Relaxed structures from a DFT study of the reaction P2(g) → P2* (adsorption of a growth species) on clean GaAs(001)-c(4×4)β

They can include metastable forms and reference structures, such as a clean host or a free molecule. Learned potentials proposed many of the starting structures, and made any amorphous part.

A slab (As38Ga24H12P2), relaxed in r2SCAN+rVV10 with the first 28 atoms held:
76
Lattice="11.2954 0 0 0 11.2954 0 0 0 25" pbc="T T F"
H 0.589 0.589 6
H 6.237 0.589 6
H 2.235 2.235 6
H 7.882 2.235 6
H 5.058 5.058 6
H 10.706 5.058 6
H 0.589 6.237 6
H 6.237 6.237 6
H 2.235 7.882 6
H 7.882 7.882 6
H 5.058 10.706 6
H 10.706 10.706 6
As 1.412 1.412 6.994
As 7.06 1.412 6.994
As 4.236 4.236 6.994
As 9.883 4.236 6.994
As 1.412 7.06 6.994
As 7.06 7.06 6.994
As 4.236 9.883 6.994
As 9.883 9.883 6.994
Ga 2.824 0 8.406
Ga 8.472 0 8.406
Ga 0 2.824 8.406
Ga 5.648 2.824 8.406
Ga 2.824 5.648 8.406
Ga 8.472 5.648 8.406
Ga 0 8.472 8.406
Ga 5.648 8.472 8.406
As 9.883 1.431 9.822
As 4.208 1.481 9.813
As 1.473 4.223 9.83
As 7.093 4.203 9.816
As 4.199 7.094 9.823
As 9.902 7.095 9.813
As 1.435 9.874 9.819
As 7.098 9.894 9.805
Ga 0.054 0.041 11.237
Ga 5.668 0.064 11.162
Ga 5.613 5.612 11.181
Ga 0.07 5.689 11.21
Ga 8.615 8.612 11.212
Ga 2.909 2.909 11.322
Ga 8.551 2.875 11.256
Ga 2.861 8.541 11.272
As 7.121 7.093 12.392
As 7.07 1.466 12.622
As 10.028 4.223 12.623
As 4.249 10.011 12.602
As 1.492 1.439 12.663
As 1.433 7.135 12.702
As 9.964 9.977 12.745
As 4.278 4.289 12.824
Ga 5.723 8.5 13.744
Ga 8.519 5.7 13.766
Ga 2.962 0.141 14.143
Ga 8.54 0.179 14.089
Ga 0.171 2.884 14.125
Ga 5.621 2.687 14.194
Ga 2.673 5.624 14.199
Ga 0.125 8.618 14.215
As 7.198 4.417 15.329
As 9.789 7.05 15.324
As 4.453 7.174 15.313
As 7.078 9.793 15.267
As 9.907 1.563 15.552
As 1.729 9.899 15.657
As 4.247 1.415 15.78
As 1.415 4.201 15.762
As 8.932 3.541 16.835
As 10.757 5.345 16.831
As 6.232 6.212 16.759
As 8.044 8.063 16.77
As 5.431 10.761 16.817
As 3.684 8.897 16.876
P 10.161 10.98 16.948
P 0.819 10.702 17.6

A slab (As38Ga24H12P2), relaxed in r2SCAN+rVV10 with the first 28 atoms held:
76
Lattice="11.2954 0 0 0 11.2954 0 0 0 25" pbc="T T F"
H 0.589 0.589 6
H 6.237 0.589 6
H 2.235 2.235 6
H 7.882 2.235 6
H 5.058 5.058 6
H 10.706 5.058 6
H 0.589 6.237 6
H 6.237 6.237 6
H 2.235 7.882 6
H 7.882 7.882 6
H 5.058 10.706 6
H 10.706 10.706 6
As 1.412 1.412 6.994
As 7.06 1.412 6.994
As 4.236 4.236 6.994
As 9.883 4.236 6.994
As 1.412 7.06 6.994
As 7.06 7.06 6.994
As 4.236 9.883 6.994
As 9.883 9.883 6.994
Ga 2.824 0 8.406
Ga 8.472 0 8.406
Ga 0 2.824 8.406
Ga 5.648 2.824 8.406
Ga 2.824 5.648 8.406
Ga 8.472 5.648 8.406
Ga 0 8.472 8.406
Ga 5.648 8.472 8.406
As 9.868 1.435 9.847
As 4.224 1.459 9.81
As 1.457 4.231 9.818
As 7.101 4.197 9.815
As 4.217 7.087 9.8
As 9.881 7.116 9.823
As 1.423 9.872 9.818
As 7.126 9.89 9.811
Ga 5.727 0.076 11.163
Ga 0.03 5.68 11.199
Ga 5.666 5.653 11.16
Ga 2.866 8.519 11.226
Ga 0.026 0.012 11.259
Ga 2.882 2.88 11.269
Ga 8.536 2.888 11.303
Ga 8.61 8.623 11.275
As 7.155 7.088 12.465
As 4.33 9.93 12.512
As 1.469 1.426 12.634
As 1.421 7.138 12.649
As 7.033 1.499 12.711
As 4.257 4.319 12.68
As 9.991 4.267 12.658
As 9.95 9.979 12.855
Ga 5.714 8.454 13.811
Ga 3.067 0.108 13.938
Ga 8.673 5.869 13.921
Ga 0.027 2.781 14.102
Ga 2.627 5.542 14.056
Ga 8.546 0.263 14.202
Ga 5.571 2.904 14.175
Ga 0.069 8.447 14.248
As 4.305 7.025 15.205
As 7.198 4.506 15.308
As 6.979 9.709 15.435
As 1.824 9.951 15.455
As 4.454 1.23 15.572
As 1.444 4.06 15.609
As 9.841 7.114 15.647
As 9.958 1.543 15.739
As 8.911 3.514 16.824
As 10.87 5.199 16.809
As 5.882 6.034 16.795
As 3.365 8.565 16.836
P 2.72 1.843 16.975
P 1.416 0.24 17.164
As 7.231 8.105 17.263
As 5.425 9.902 17.297

A slab (As38Ga24H12P2), relaxed in r2SCAN+rVV10 with the first 28 atoms held:
76
Lattice="11.2954 0 0 0 11.2954 0 0 0 25" pbc="T T F"
H 0.589 0.589 6
H 6.237 0.589 6
H 2.235 2.235 6
H 7.882 2.235 6
H 5.058 5.058 6
H 10.706 5.058 6
H 0.589 6.237 6
H 6.237 6.237 6
H 2.235 7.882 6
H 7.882 7.882 6
H 5.058 10.706 6
H 10.706 10.706 6
As 1.412 1.412 6.994
As 7.06 1.412 6.994
As 4.236 4.236 6.994
As 9.883 4.236 6.994
As 1.412 7.06 6.994
As 7.06 7.06 6.994
As 4.236 9.883 6.994
As 9.883 9.883 6.994
Ga 2.824 0 8.406
Ga 8.472 0 8.406
Ga 0 2.824 8.406
Ga 5.648 2.824 8.406
Ga 2.824 5.648 8.406
Ga 8.472 5.648 8.406
Ga 0 8.472 8.406
Ga 5.648 8.472 8.406
As 9.875 1.431 9.818
As 4.218 1.476 9.812
As 1.455 4.228 9.818
As 7.104 4.196 9.819
As 4.207 7.089 9.813
As 9.893 7.103 9.819
As 1.426 9.883 9.819
As 7.113 9.889 9.823
Ga 0.033 0.049 11.24
Ga 5.692 0.076 11.175
Ga 5.634 5.622 11.174
Ga 0.042 5.678 11.206
Ga 2.871 8.546 11.243
Ga 2.897 2.913 11.285
Ga 8.553 2.858 11.274
Ga 8.608 8.591 11.256
As 7.138 7.06 12.445
As 1.48 1.454 12.632
As 9.993 4.235 12.649
As 1.443 7.114 12.646
As 4.26 10.01 12.569
As 7.056 1.5 12.676
As 4.277 4.28 12.753
As 9.979 9.976 12.788
Ga 5.717 8.504 13.729
Ga 8.404 5.579 13.889
Ga 2.917 0.091 14.082
Ga 8.496 0.154 14.112
Ga 0.225 2.953 14.092
Ga 2.743 5.65 14.117
Ga 5.638 2.826 14.236
Ga 0.205 8.58 14.178
As 9.797 7.018 15.296
As 4.391 7.222 15.275
As 7.034 9.777 15.314
As 9.943 1.63 15.54
As 7.167 4.33 15.532
As 1.578 10.032 15.614
As 4.195 1.41 15.683
As 1.532 4.234 15.698
As 6.133 6.21 16.729
As 11.014 5.465 16.835
As 8.011 7.989 16.766
As 3.461 8.954 16.78
As 5.294 10.791 16.787
P 10.947 0.543 17.335
As 9.594 3.453 17.254
P 0.071 2.314 18.309

A slab (As38Ga24H12P2), relaxed in r2SCAN+rVV10 with the first 28 atoms held:
76
Lattice="11.2954 0 0 0 11.2954 0 0 0 25" pbc="T T F"
H 0.589 0.589 6
H 6.237 0.589 6
H 2.235 2.235 6
H 7.882 2.235 6
H 5.058 5.058 6
H 10.706 5.058 6
H 0.589 6.237 6
H 6.237 6.237 6
H 2.235 7.882 6
H 7.882 7.882 6
H 5.058 10.706 6
H 10.706 10.706 6
As 1.412 1.412 6.994
As 7.06 1.412 6.994
As 4.236 4.236 6.994
As 9.883 4.236 6.994
As 1.412 7.06 6.994
As 7.06 7.06 6.994
As 4.236 9.883 6.994
As 9.883 9.883 6.994
Ga 2.824 0 8.406
Ga 8.472 0 8.406
Ga 0 2.824 8.406
Ga 5.648 2.824 8.406
Ga 2.824 5.648 8.406
Ga 8.472 5.648 8.406
Ga 0 8.472 8.406
Ga 5.648 8.472 8.406
As 9.868 1.446 9.818
As 4.216 1.475 9.819
As 1.47 4.222 9.818
As 7.096 4.203 9.817
As 4.207 7.086 9.82
As 9.901 7.094 9.822
As 1.425 9.88 9.811
As 7.11 9.887 9.815
Ga 0.021 0.04 11.22
Ga 5.685 0.063 11.172
Ga 5.643 5.627 11.185
Ga 0.078 5.677 11.206
Ga 2.857 8.538 11.244
Ga 8.611 8.598 11.244
Ga 2.889 2.904 11.303
Ga 8.553 2.894 11.275
As 7.148 7.069 12.447
As 1.462 1.433 12.628
As 7.092 1.469 12.645
As 4.244 9.993 12.567
As 10.02 4.258 12.651
As 1.413 7.15 12.677
As 4.279 4.275 12.784
As 9.973 9.977 12.755
Ga 5.719 8.506 13.729
Ga 8.643 5.818 13.89
Ga 2.842 0.015 14.08
Ga 8.571 0.188 14.118
Ga 11.274 2.703 14.091
Ga 2.778 5.726 14.112
Ga 5.641 2.726 14.178
Ga 0.104 8.586 14.235
As 7.215 4.418 15.3
As 4.438 7.199 15.316
As 7.01 9.827 15.274
As 1.319 4.265 15.542
As 9.886 7.067 15.528
As 4.181 1.365 15.618
As 9.982 1.406 15.696
As 1.532 10.021 15.676
As 8.009 8.089 16.737
As 8.772 3.22 16.846
As 6.231 6.21 16.758
As 3.443 8.938 16.795
As 5.277 10.775 16.77
As 10.789 4.637 17.248
P 2.404 3.286 17.351
P 0.629 2.878 18.326

A slab (As38Ga24H12P2), relaxed in r2SCAN+rVV10 with the first 28 atoms held:
76
Lattice="11.2954 0 0 0 11.2954 0 0 0 25" pbc="T T F"
H 0.589 0.589 6
H 6.237 0.589 6
H 2.235 2.235 6
H 7.882 2.235 6
H 5.058 5.058 6
H 10.706 5.058 6
H 0.589 6.237 6
H 6.237 6.237 6
H 2.235 7.882 6
H 7.882 7.882 6
H 5.058 10.706 6
H 10.706 10.706 6
As 1.412 1.412 6.994
As 7.06 1.412 6.994
As 4.236 4.236 6.994
As 9.883 4.236 6.994
As 1.412 7.06 6.994
As 7.06 7.06 6.994
As 4.236 9.883 6.994
As 9.883 9.883 6.994
Ga 2.824 0 8.406
Ga 8.472 0 8.406
Ga 0 2.824 8.406
Ga 5.648 2.824 8.406
Ga 2.824 5.648 8.406
Ga 8.472 5.648 8.406
Ga 0 8.472 8.406
Ga 5.648 8.472 8.406
As 9.875 1.432 9.819
As 4.218 1.468 9.814
As 1.469 4.221 9.819
As 7.09 4.213 9.811
As 4.2 7.093 9.815
As 9.895 7.107 9.816
As 1.432 9.873 9.825
As 7.114 9.884 9.817
Ga 0.029 0.033 11.243
Ga 5.678 0.047 11.175
Ga 8.546 2.886 11.247
Ga 5.62 5.63 11.177
Ga 0.057 5.685 11.185
Ga 2.892 2.893 11.299
Ga 2.886 8.549 11.269
Ga 8.629 8.61 11.255
As 7.096 7.122 12.42
As 1.461 1.439 12.638
As 7.099 1.458 12.611
As 10.014 4.245 12.612
As 4.263 9.999 12.619
As 1.455 7.095 12.667
As 4.28 4.27 12.773
As 9.962 9.989 12.814
Ga 8.482 5.702 13.761
Ga 5.806 8.596 13.833
Ga 2.867 0.063 14.118
Ga 5.582 2.637 14.125
Ga 0.08 2.825 14.104
Ga 8.512 0.219 14.18
Ga 2.736 5.628 14.162
Ga 0.294 8.665 14.153
As 7.145 4.329 15.261
As 9.762 7.074 15.317
As 4.458 7.176 15.29
As 7.124 9.839 15.419
As 4.151 1.431 15.688
As 10.002 1.514 15.663
As 1.508 4.109 15.688
As 1.577 10.015 15.729
As 10.752 5.174 16.518
As 8.888 3.403 16.766
As 6.098 5.989 16.796
As 3.528 8.917 16.804
As 5.307 10.806 16.768
As 8.038 7.577 17.04
P 10.817 5.94 18.727
P 8.837 6.362 18.927

A slab (As38Ga24H12P2), relaxed in r2SCAN+rVV10 with the first 28 atoms held:
76
Lattice="11.2954 0 0 0 11.2954 0 0 0 25" pbc="T T F"
H 0.589 0.589 6
H 6.237 0.589 6
H 2.235 2.235 6
H 7.882 2.235 6
H 5.058 5.058 6
H 10.706 5.058 6
H 0.589 6.237 6
H 6.237 6.237 6
H 2.235 7.882 6
H 7.882 7.882 6
H 5.058 10.706 6
H 10.706 10.706 6
As 1.412 1.412 6.994
As 7.06 1.412 6.994
As 4.236 4.236 6.994
As 9.883 4.236 6.994
As 1.412 7.06 6.994
As 7.06 7.06 6.994
As 4.236 9.883 6.994
As 9.883 9.883 6.994
Ga 2.824 0 8.406
Ga 8.472 0 8.406
Ga 0 2.824 8.406
Ga 5.648 2.824 8.406
Ga 2.824 5.648 8.406
Ga 8.472 5.648 8.406
Ga 0 8.472 8.406
Ga 5.648 8.472 8.406
As 9.874 1.432 9.825
As 4.221 1.469 9.819
As 1.469 4.218 9.815
As 7.094 4.199 9.815
As 4.213 7.091 9.811
As 9.884 7.114 9.817
As 1.432 9.876 9.819
As 7.107 9.895 9.816
Ga 0.033 0.03 11.244
Ga 5.685 0.058 11.185
Ga 5.629 5.62 11.176
Ga 0.047 5.678 11.176
Ga 2.885 8.546 11.247
Ga 2.893 2.892 11.3
Ga 8.55 2.886 11.269
Ga 8.611 8.629 11.256
As 7.122 7.095 12.419
As 1.44 1.461 12.639
As 9.999 4.262 12.619
As 1.458 7.099 12.612
As 4.244 10.014 12.612
As 7.095 1.455 12.666
As 4.271 4.28 12.773
As 9.989 9.963 12.815
Ga 8.595 5.803 13.831
Ga 5.701 8.481 13.758
Ga 2.827 0.08 14.105
Ga 0.062 2.867 14.12
Ga 2.637 5.581 14.126
Ga 8.662 0.292 14.155
Ga 5.628 2.736 14.161
Ga 0.222 8.516 14.18
As 7.176 4.456 15.291
As 4.331 7.146 15.262
As 7.074 9.763 15.31
As 9.84 7.123 15.416
As 4.112 1.509 15.688
As 10.013 1.577 15.73
As 1.43 4.151 15.69
As 1.517 10.003 15.666
As 5.178 10.753 16.516
As 8.916 3.527 16.806
As 10.803 5.307 16.769
As 5.995 6.101 16.795
As 3.407 8.888 16.766
As 7.586 8.039 17.031
P 5.955 10.819 18.722
P 6.372 8.839 18.922

A slab (As38Ga24H12P2), relaxed in r2SCAN+rVV10 with the first 28 atoms held:
76
Lattice="11.2954 0 0 0 11.2954 0 0 0 25" pbc="T T F"
H 0.589 0.589 6
H 6.237 0.589 6
H 2.235 2.235 6
H 7.882 2.235 6
H 5.058 5.058 6
H 10.706 5.058 6
H 0.589 6.237 6
H 6.237 6.237 6
H 2.235 7.882 6
H 7.882 7.882 6
H 5.058 10.706 6
H 10.706 10.706 6
As 1.412 1.412 6.994
As 7.06 1.412 6.994
As 4.236 4.236 6.994
As 9.883 4.236 6.994
As 1.412 7.06 6.994
As 7.06 7.06 6.994
As 4.236 9.883 6.994
As 9.883 9.883 6.994
Ga 2.824 0 8.406
Ga 8.472 0 8.406
Ga 0 2.824 8.406
Ga 5.648 2.824 8.406
Ga 2.824 5.648 8.406
Ga 8.472 5.648 8.406
Ga 0 8.472 8.406
Ga 5.648 8.472 8.406
As 9.872 1.442 9.822
As 4.228 1.466 9.82
As 1.466 4.228 9.82
As 7.086 4.213 9.819
As 4.213 7.086 9.819
As 9.883 7.104 9.807
As 1.442 9.872 9.822
As 7.104 9.884 9.807
Ga 0.041 0.041 11.219
Ga 5.68 0.03 11.183
Ga 5.61 5.61 11.212
Ga 0.03 5.68 11.183
Ga 8.588 8.588 11.237
Ga 2.94 2.94 11.289
Ga 8.546 2.894 11.262
Ga 2.894 8.546 11.262
As 7.097 7.097 12.45
As 1.483 1.483 12.578
As 7.082 1.462 12.61
As 9.961 4.29 12.648
As 1.462 7.082 12.61
As 4.29 9.961 12.649
As 9.963 9.963 12.748
As 4.284 4.284 12.848
Ga 8.444 5.729 13.898
Ga 5.729 8.444 13.898
Ga 2.951 0.188 14.031
Ga 0.188 2.951 14.031
Ga 8.482 0.129 14.079
Ga 0.129 8.481 14.079
Ga 5.668 2.683 14.205
Ga 2.683 5.668 14.205
As 10.014 1.54 15.412
As 7.106 4.358 15.398
As 4.358 7.106 15.398
As 9.829 7.093 15.372
As 7.094 9.829 15.372
As 1.54 10.015 15.412
As 4.183 1.43 15.72
As 1.429 4.183 15.72
As 9.002 3.419 16.81
As 10.789 5.285 16.803
As 3.42 9.002 16.811
As 5.286 10.79 16.803
P 0.023 0.019 16.942
As 5.604 5.603 16.901
As 8.533 8.533 17.002
P 10.02 10.009 17.933

A slab (As38Ga24H12P2), relaxed in r2SCAN+rVV10 with the first 28 atoms held:
76
Lattice="11.2954 0 0 0 11.2954 0 0 0 25" pbc="T T F"
H 0.589 0.589 6
H 6.237 0.589 6
H 2.235 2.235 6
H 7.882 2.235 6
H 5.058 5.058 6
H 10.706 5.058 6
H 0.589 6.237 6
H 6.237 6.237 6
H 2.235 7.882 6
H 7.882 7.882 6
H 5.058 10.706 6
H 10.706 10.706 6
As 1.412 1.412 6.994
As 7.06 1.412 6.994
As 4.236 4.236 6.994
As 9.883 4.236 6.994
As 1.412 7.06 6.994
As 7.06 7.06 6.994
As 4.236 9.883 6.994
As 9.883 9.883 6.994
Ga 2.824 0 8.406
Ga 8.472 0 8.406
Ga 0 2.824 8.406
Ga 5.648 2.824 8.406
Ga 2.824 5.648 8.406
Ga 8.472 5.648 8.406
Ga 0 8.472 8.406
Ga 5.648 8.472 8.406
As 9.879 1.428 9.82
As 4.218 1.474 9.82
As 1.473 4.218 9.819
As 7.09 4.202 9.815
As 4.202 7.09 9.815
As 9.893 7.108 9.817
As 1.427 9.881 9.82
As 7.11 9.892 9.814
Ga 5.688 0.061 11.177
Ga 5.611 5.61 11.179
Ga 0.059 5.681 11.181
Ga 8.621 8.621 11.246
Ga 0.045 0.046 11.251
Ga 2.891 2.894 11.313
Ga 8.546 2.871 11.253
Ga 2.872 8.547 11.252
As 7.107 7.101 12.397
As 10.019 4.232 12.598
As 4.243 10.016 12.591
As 1.456 1.46 12.667
As 7.101 1.455 12.653
As 1.452 7.102 12.65
As 4.267 4.27 12.801
As 9.979 9.986 12.8
Ga 8.514 5.699 13.746
Ga 5.711 8.512 13.744
Ga 2.884 0.085 14.12
Ga 0.068 2.862 14.143
Ga 8.613 0.259 14.174
Ga 5.603 2.673 14.173
Ga 2.669 5.606 14.171
Ga 0.241 8.606 14.164
As 7.167 4.401 15.273
As 9.798 7.063 15.277
As 4.403 7.175 15.279
As 7.055 9.806 15.284
As 4.198 1.393 15.721
As 10.014 1.548 15.721
As 1.391 4.202 15.726
As 1.567 10.006 15.679
As 6.192 6.194 16.723
As 8.014 8.016 16.746
As 8.901 3.48 16.797
As 10.741 5.325 16.773
As 3.48 8.903 16.796
As 5.309 10.736 16.786
P 11.085 9.166 18.128
P 0.616 7.536 18.699
